Relaxed structures from a DFT study of gaseous GeMe3(NC4H8); name: trimethyl(pyrrolidino)germane

They can include metastable forms and fragments. An ion may have rearranged or come apart. Learned potentials proposed many of the starting structures.

The neutral form of GeMe3(NC4H8) (7 C, 1 Ge, 17 H and 1 N atoms, singlet), relaxed in ωB97X-D3(BJ):
26
pbc="F F F"
Ge -1.007 -0.365 0.783
C -0.763 -2.148 1.525
H 0.111 -2.167 2.192
H -1.651 -2.447 2.103
H -0.61 -2.889 0.726
C -1.38 0.945 2.174
H -0.525 1.025 2.861
H -1.572 1.938 1.739
H -2.267 0.648 2.753
C -2.452 -0.376 -0.537
H -3.403 -0.664 -0.063
H -2.581 0.621 -0.985
H -2.24 -1.093 -1.344
C 2.418 -0.009 -1.498
C 2.125 1.477 -1.178
C 0.715 1.463 -0.561
N 0.593 0.12 -0.007
C 1.158 -0.757 -1.026
H 2.618 -0.182 -2.567
H 3.299 -0.358 -0.939
H 2.853 1.865 -0.45
H 2.175 2.122 -2.069
H 0.581 2.227 0.221
H -0.041 1.659 -1.353
H 0.465 -0.901 -1.885
H 1.38 -1.753 -0.611

The cation of GeMe3(NC4H8) (7 C, 1 Ge, 17 H and 1 N atoms, charge +1, doublet), relaxed in ωB97X-D3(BJ):
26
pbc="F F F"
Ge -1.217 -0.399 0.777
C -0.706 -2.084 1.567
H 0.147 -1.961 2.25
H -1.555 -2.473 2.15
H -0.455 -2.83 0.799
C -1.513 1.051 2.014
H -0.67 1.164 2.71
H -1.686 2.002 1.488
H -2.413 0.827 2.607
C -2.49 -0.521 -0.673
H -3.465 -0.825 -0.261
H -2.617 0.45 -1.172
H -2.182 -1.274 -1.412
C 2.132 0.092 -1.825
C 2.283 1.367 -0.988
C 0.912 1.495 -0.318
N 0.417 0.138 -0.187
C 1.245 -0.786 -0.938
H 1.616 0.304 -2.775
H 3.089 -0.391 -2.062
H 3.064 1.243 -0.221
H 2.537 2.254 -1.585
H 0.895 1.997 0.662
H 0.183 2.035 -0.958
H 0.612 -1.523 -1.459
H 1.838 -1.354 -0.191

The neutral form of GeMe2(NC4H8) (6 C, 1 Ge, 14 H and 1 N atoms, doublet), relaxed in ωB97X-D3(BJ):
22
pbc="F F F"
Ge 0.349 -0.269 1.701
C 2.283 0.08 1.75
H 2.502 0.995 1.176
H 2.612 0.226 2.789
H 2.856 -0.755 1.32
C -0.62 1.23 2.527
H -0.417 2.152 1.958
H -1.705 1.052 2.541
H -0.279 1.371 3.563
C 0 -0.535 -2.418
C -1.402 0.009 -2.046
C -1.509 -0.206 -0.524
N -0.121 -0.249 -0.082
C 0.586 -1.036 -1.085
H -0.042 -1.337 -3.17
H 0.628 0.269 -2.829
H -1.476 1.079 -2.286
H -2.212 -0.506 -2.585
H -2.035 -1.16 -0.312
H -2.059 0.598 -0.013
H 0.387 -2.122 -0.967
H 1.673 -0.886 -1.008

The cation of GeMe2(NC4H8) (6 C, 1 Ge, 14 H and 1 N atoms, charge +1, singlet), relaxed in ωB97X-D3(BJ):
22
pbc="F F F"
Ge 0.513 0.277 1.441
C 2.282 -0.317 1.861
H 2.999 0.47 1.579
H 2.372 -0.502 2.94
H 2.522 -1.231 1.3
C -0.668 1.183 2.641
H -1.385 1.801 2.084
H -1.222 0.434 3.229
H -0.089 1.809 3.335
C -0.083 -0.453 -2.505
C -1.527 -0.408 -2.001
C -1.407 0.357 -0.684
N -0.066 -0.034 -0.171
C 0.715 -0.73 -1.231
H 0.088 -1.221 -3.272
H 0.207 0.521 -2.93
H -2.218 0.083 -2.7
H -1.902 -1.427 -1.815
H -2.194 0.101 0.041
H -1.431 1.446 -0.857
H 0.748 -1.81 -1.014
H 1.745 -0.349 -1.272

The anion of GeMe2(NC4H8) (6 C, 1 Ge, 14 H and 1 N atoms, charge -1, singlet), relaxed in ωB97X-D3(BJ):
22
pbc="F F F"
Ge 0.036 -0.187 1.858
C 1.888 0.637 1.99
H 1.985 1.491 1.294
H 2.056 1.001 3.02
H 2.683 -0.095 1.764
C -0.976 1.551 2.14
H -0.627 2.325 1.432
H -2.065 1.42 2.012
H -0.805 1.913 3.171
C 0.376 -1.004 -2.262
C -1.098 -0.535 -2.185
C -1.352 -0.391 -0.669
N -0.045 -0.121 -0.106
C 0.809 -1.076 -0.782
H 0.488 -1.973 -2.779
H 0.991 -0.268 -2.806
H -1.224 0.438 -2.689
H -1.796 -1.246 -2.661
H -1.792 -1.343 -0.278
H -2.064 0.416 -0.427
H 0.656 -2.12 -0.405
H 1.875 -0.833 -0.633
